Relaxed structures: I4/mmm La2BiO2(103) on P63/mmc Zr(10-11)

3 cells of La2BiO2(103) on 6 of Zr(10-11), with [3-1-1] along [1-210]; the film is strained by +3.1% and −2.9% in the plane and −0.1% along its normal. The learned potential PET-MAD placed the film on the substrate, for up to three pairs of terminations. DFT then relaxed up to 6 Å on each side of the interface, with the rest of the substrate held and the rest of the film rigid, and the same atoms of each slab alone.

The interface (12 Bi, 24 La, 24 O and 60 Zr atoms), relaxed in r2SCAN+rVV10:
120
Lattice="-9.709 0 0 -3.2363 -11.7091 0 0 0 35.84" pbc="T T F"
Zr -9.715 -10.428 6.538
Zr -6.479 -10.428 6.538
Zr -3.242 -10.428 6.538
Zr -8.097 -4.574 6.538
Zr -4.861 -4.574 6.538
Zr -1.624 -4.574 6.538
Zr -9.719 -7.198 6.927
Zr -6.483 -7.198 6.927
Zr -3.246 -7.198 6.927
Zr -8.101 -1.343 6.927
Zr -4.865 -1.343 6.927
Zr -1.628 -1.343 6.927
Zr -11.319 -9.186 8.809
Zr -8.083 -9.186 8.809
Zr -4.847 -9.186 8.809
Zr -9.701 -3.331 8.809
Zr -6.465 -3.331 8.809
Zr -3.228 -3.331 8.809
Zr -11.329 -6.021 9.301
Zr -8.092 -6.021 9.301
Zr -4.856 -6.021 9.301
Zr -9.711 -0.166 9.301
Zr -6.474 -0.166 9.301
Zr -3.238 -0.166 9.301
Zr -9.709 -7.857 11.332
Zr -6.473 -7.857 11.332
Zr -3.236 -7.857 11.332
Zr -8.091 -2.002 11.332
Zr -4.854 -2.002 11.332
Zr -1.618 -2.002 11.332
Zr -11.327 -10.561 11.742
Zr -8.091 -10.561 11.742
Zr -4.854 -10.561 11.742
Zr -9.709 -4.706 11.742
Zr -6.473 -4.706 11.742
Zr -3.236 -4.706 11.742
Zr -8.088 -6.531 13.761
Zr -4.862 -6.486 13.808
Zr -3.202 -0.677 13.781
Zr -9.757 -0.639 13.8
Zr -6.503 -0.64 13.782
Zr -11.361 -6.496 13.894
Zr -8.053 -3.391 14.141
Zr -6.446 -9.26 14.181
Zr -9.701 -9.166 14.186
Zr -3.278 -9.193 14.235
Zr -1.564 -3.441 14.225
Zr -4.763 -3.347 14.215
Zr -8.124 -11.133 16.117
Zr -11.334 -11.013 16.152
Zr -6.544 -5.196 16.156
Zr -9.679 -5.356 16.388
Zr -4.803 -11.149 16.545
Zr -8.041 -8.006 16.484
Zr -4.863 -7.909 16.538
Zr -3.357 -5.175 16.488
Zr -9.445 -2.135 16.482
Zr -6.367 -2.021 16.51
Zr -2.967 -2.176 16.561
Zr -11.354 -7.888 16.789
O -3.42 -7.11 17.988
O -2.924 -3.636 18.142
O -4.719 -11.001 18.621
Bi -8.2 -3.877 18.761
Bi -7.124 -0.044 18.862
Bi -9.496 -7.763 19.216
La -6.96 -10.483 19.426
La -6.044 -6.551 19.441
La -4.838 -2.767 19.451
La -3.309 -9.351 19.584
La -2.25 -5.455 19.658
La -1.129 -1.423 19.661
O -5.515 -8.723 20.157
O -4.486 -4.981 20.211
O -3.338 -1.03 20.157
O -7.505 -10.402 21.688
O -6.487 -6.487 21.709
O -5.349 -2.613 21.709
La -9.773 -9.827 22.318
La -8.73 -5.928 22.327
La -7.609 -2.029 22.32
Bi -3.593 -11.192 22.365
Bi -2.615 -7.347 22.448
Bi -1.467 -3.418 22.371
La -6.1 -8.671 22.546
La -3.936 -0.884 22.544
La -5.029 -4.8 22.579
O -8.362 -8.122 23.105
O -7.287 -4.206 23.099
O -6.194 -0.316 23.091
O -10.278 -9.738 24.641
O -9.199 -5.835 24.641
O -8.12 -1.932 24.641
La -2.731 -9.206 25.352
La -8.819 -8.027 25.422
La -1.652 -5.302 25.352
La -7.74 -4.125 25.422
La -0.573 -1.399 25.352
La -6.661 -0.221 25.422
Bi -6.453 -10.598 25.678
Bi -5.374 -6.694 25.678
Bi -4.295 -2.791 25.678
O -12.112 -11.397 26.185
O -11.033 -7.494 26.185
O -9.954 -3.591 26.185
O -2.97 -9.179 27.787
O -1.892 -5.276 27.787
O -0.813 -1.373 27.787
Bi -8.613 -10.07 28.291
Bi -7.534 -6.167 28.291
Bi -6.456 -2.264 28.291
La -12.343 -11.374 28.459
La -11.264 -7.471 28.459
La -10.185 -3.568 28.459
La -5.098 -8.629 28.662
La -4.019 -4.726 28.662
La -2.94 -0.823 28.662
O -4.734 -10.831 29.326
O -3.656 -6.928 29.326
O -2.577 -3.025 29.326

The strained slab of I4/mmm La2BiO2(103) alone (12 Bi, 24 La and 24 O atoms), relaxed in r2SCAN+rVV10:
60
Lattice="-9.709 0 0 -3.2363 -11.7091 0 0 0 24" pbc="T T F"
O -4.998 -11.034 6.613
O -3.903 -7.165 6.618
O -2.752 -3.282 6.645
Bi -8.343 -3.604 7.224
Bi -7.568 -0.38 7.217
La -3.582 -9.358 7.3
La -2.472 -5.481 7.318
La -1.394 -1.53 7.309
La -7.165 -10.473 7.353
Bi -9.604 -7.805 7.378
La -6.069 -6.562 7.357
La -4.931 -2.699 7.392
O -5.744 -8.758 8.087
O -4.616 -4.895 8.135
O -3.559 -0.943 8.115
O -7.574 -10.388 9.641
O -6.496 -6.473 9.642
O -5.354 -2.593 9.694
La -9.81 -9.818 10.309
La -8.728 -5.901 10.302
La -7.617 -2.018 10.319
La -6.205 -8.652 10.445
Bi -3.729 -11.074 10.492
Bi -2.724 -7.368 10.472
La -5.086 -4.774 10.481
Bi -1.576 -3.348 10.479
La -4.001 -0.85 10.474
O -8.38 -8.103 11.151
O -7.27 -4.218 11.162
O -6.189 -0.299 11.157
O -10.256 -9.736 12.678
O -9.177 -5.833 12.678
O -8.098 -1.93 12.678
La -2.709 -9.203 13.389
La -1.63 -5.3 13.389
La -0.551 -1.397 13.389
La -8.796 -8.025 13.46
La -7.718 -4.122 13.46
La -6.639 -0.219 13.46
Bi -6.43 -10.595 13.716
Bi -5.352 -6.692 13.716
Bi -4.273 -2.789 13.716
O -12.09 -11.394 14.222
O -11.011 -7.491 14.222
O -9.932 -3.588 14.222
O -2.948 -9.176 15.824
O -1.869 -5.273 15.824
O -0.791 -1.37 15.824
Bi -8.591 -10.068 16.328
Bi -7.512 -6.165 16.328
Bi -6.434 -2.262 16.328
La -12.321 -11.371 16.497
La -11.242 -7.468 16.497
La -10.163 -3.565 16.497
La -5.076 -8.626 16.7
La -3.997 -4.723 16.7
La -2.918 -0.82 16.7
O -4.712 -10.829 17.364
O -3.634 -6.926 17.364
O -2.555 -3.023 17.364
